Relaxed structures: Fddd RuAl2(001) on Fm-3m PbS(110)

5 cells of RuAl2(001) on 4 of PbS(110), with [3-10] along [1-10]; the film is strained by +4.5% and +2.3% in the plane and −1.3% along its normal. The learned potential PET-MAD placed the film on the substrate, for up to three pairs of terminations. DFT then relaxed up to 6 Å on each side of the interface, with the rest of the substrate held and the rest of the film rigid, and the same atoms of each slab alone.

The strained slab of Fddd RuAl2(001) alone (110 Al and 55 Ru atoms), relaxed in r2SCAN+rVV10:
165
Lattice="-8.4066 0 0 -4.2033 -11.8888 0 0 0 35.84" pbc="T T F"
Al -11.245 -10.873 7.066
Al -5.545 -10.892 7.065
Al -9.749 -8.514 7.066
Al -7.042 -8.495 7.066
Al -5.545 -6.136 7.065
Al -2.838 -6.118 7.066
Al -1.342 -3.758 7.066
Al -7.042 -3.74 7.066
Al -5.546 -1.381 7.065
Al -2.838 -1.362 7.066
Ru -8.395 -10.882 7.179
Ru -4.192 -8.505 7.179
Ru -8.395 -6.127 7.179
Ru -4.192 -3.749 7.179
Ru -8.395 -1.371 7.179
Al -7.02 -10.924 9.259
Ru -4.192 -10.882 9.286
Al -9.77 -10.842 9.259
Al -11.224 -8.546 9.259
Ru -8.395 -8.505 9.286
Al -5.566 -8.464 9.259
Al -7.02 -6.168 9.259
Al -9.769 -6.086 9.259
Ru -4.192 -6.127 9.286
Al -2.817 -3.791 9.259
Ru -8.395 -3.749 9.286
Al -5.566 -3.709 9.259
Al -7.02 -1.413 9.259
Ru -4.192 -1.371 9.286
Al -1.363 -1.331 9.259
Ru -10.496 -9.694 11.43
Al -4.925 -9.738 11.436
Al -7.66 -9.649 11.434
Al -9.129 -7.36 11.436
Ru -6.293 -7.316 11.43
Al -3.457 -7.271 11.434
Al -4.925 -4.982 11.436
Al -7.66 -4.894 11.434
Ru -2.09 -4.938 11.43
Al -9.129 -2.605 11.436
Ru -6.293 -2.561 11.43
Al -3.457 -2.516 11.434
Al -4.925 -0.227 11.436
Ru -2.09 -0.183 11.43
Al -7.66 -0.138 11.434
Al -9.129 -9.739 13.585
Ru -6.295 -9.694 13.591
Al -3.452 -9.648 13.586
Al -4.926 -7.362 13.585
Ru -10.499 -7.316 13.591
Al -7.655 -7.27 13.586
Al -9.129 -4.984 13.585
Ru -6.295 -4.938 13.591
Al -3.452 -4.892 13.586
Al -4.925 -2.606 13.585
Ru -2.092 -2.56 13.591
Al -7.655 -2.514 13.586
Ru -6.295 -0.182 13.591
Al -0.722 -0.229 13.585
Al -3.452 -0.137 13.586
Al -11.231 -10.929 15.758
Ru -8.394 -10.884 15.752
Al -5.556 -10.837 15.756
Al -7.028 -8.551 15.758
Al -9.76 -8.46 15.756
Ru -4.191 -8.506 15.752
Al -2.825 -6.173 15.758
Ru -8.394 -6.128 15.752
Al -5.556 -6.082 15.756
Al -7.028 -3.796 15.758
Ru -4.191 -3.751 15.752
Al -1.353 -3.704 15.756
Ru -8.394 -1.373 15.752
Al -2.825 -1.418 15.758
Al -5.556 -1.326 15.756
Al -7.027 -10.928 17.913
Ru -4.194 -10.882 17.919
Al -9.757 -10.836 17.914
Al -11.23 -8.551 17.913
Ru -8.397 -8.505 17.919
Al -5.553 -8.459 17.914
Al -7.027 -6.173 17.913
Al -9.757 -6.081 17.914
Ru -4.194 -6.127 17.919
Al -2.824 -3.795 17.913
Ru -8.397 -3.749 17.919
Al -5.553 -3.703 17.914
Al -7.027 -1.417 17.913
Ru -4.194 -1.371 17.919
Al -1.35 -1.325 17.914
Ru -10.496 -9.695 20.08
Al -4.926 -9.74 20.087
Al -7.658 -9.649 20.085
Al -9.13 -7.362 20.087
Ru -6.292 -7.317 20.08
Al -3.455 -7.271 20.085
Al -4.926 -4.984 20.087
Al -7.658 -4.893 20.085
Ru -2.089 -4.939 20.08
Al -9.13 -2.607 20.087
Ru -6.292 -2.562 20.08
Al -3.455 -2.515 20.085
Al -4.926 -0.229 20.087
Ru -2.089 -0.184 20.08
Al -7.658 -0.138 20.085
Al -9.129 -9.739 22.241
Ru -6.295 -9.694 22.247
Al -3.452 -9.648 22.242
Al -4.926 -7.362 22.241
Ru -10.499 -7.316 22.247
Al -7.655 -7.27 22.242
Al -9.129 -4.984 22.241
Ru -6.295 -4.938 22.247
Al -3.452 -4.892 22.242
Al -4.925 -2.606 22.241
Ru -2.092 -2.56 22.247
Al -7.655 -2.514 22.242
Ru -6.295 -0.182 22.247
Al -0.722 -0.229 22.241
Al -3.452 -0.137 22.242
Al -11.229 -10.929 24.41
Ru -8.396 -10.883 24.384
Al -5.56 -10.837 24.408
Al -7.025 -8.551 24.41
Al -9.764 -8.459 24.408
Ru -4.193 -8.505 24.384
Al -2.822 -6.173 24.41
Ru -8.396 -6.127 24.384
Al -5.56 -6.082 24.408
Al -7.025 -3.796 24.41
Ru -4.193 -3.75 24.384
Al -1.357 -3.704 24.408
Ru -8.396 -1.372 24.384
Al -2.822 -1.418 24.41
Al -5.56 -1.326 24.408
Ru -4.192 -10.882 26.509
Ru -8.396 -8.505 26.509
Ru -4.192 -6.127 26.509
Ru -8.396 -3.749 26.509
Ru -4.192 -1.371 26.509
Al -7.034 -10.919 26.577
Al -9.757 -10.844 26.578
Al -11.237 -8.542 26.577
Al -5.554 -8.466 26.578
Al -7.034 -6.164 26.577
Al -9.757 -6.088 26.578
Al -2.831 -3.786 26.577
Al -5.554 -3.711 26.578
Al -7.034 -1.408 26.577
Al -1.351 -1.333 26.578
Ru -10.498 -9.697 28.615
Ru -6.295 -7.319 28.615
Ru -2.092 -4.942 28.615
Ru -6.295 -2.564 28.615
Ru -2.092 -0.186 28.615
Al -7.714 -9.653 28.789
Al -4.881 -9.736 28.79
Al -9.085 -7.359 28.79
Al -3.511 -7.276 28.789
Al -4.881 -4.981 28.79
Al -7.714 -4.898 28.789
Al -9.085 -2.603 28.79
Al -3.511 -2.52 28.789
Al -4.881 -0.225 28.79
Al -7.714 -0.142 28.789
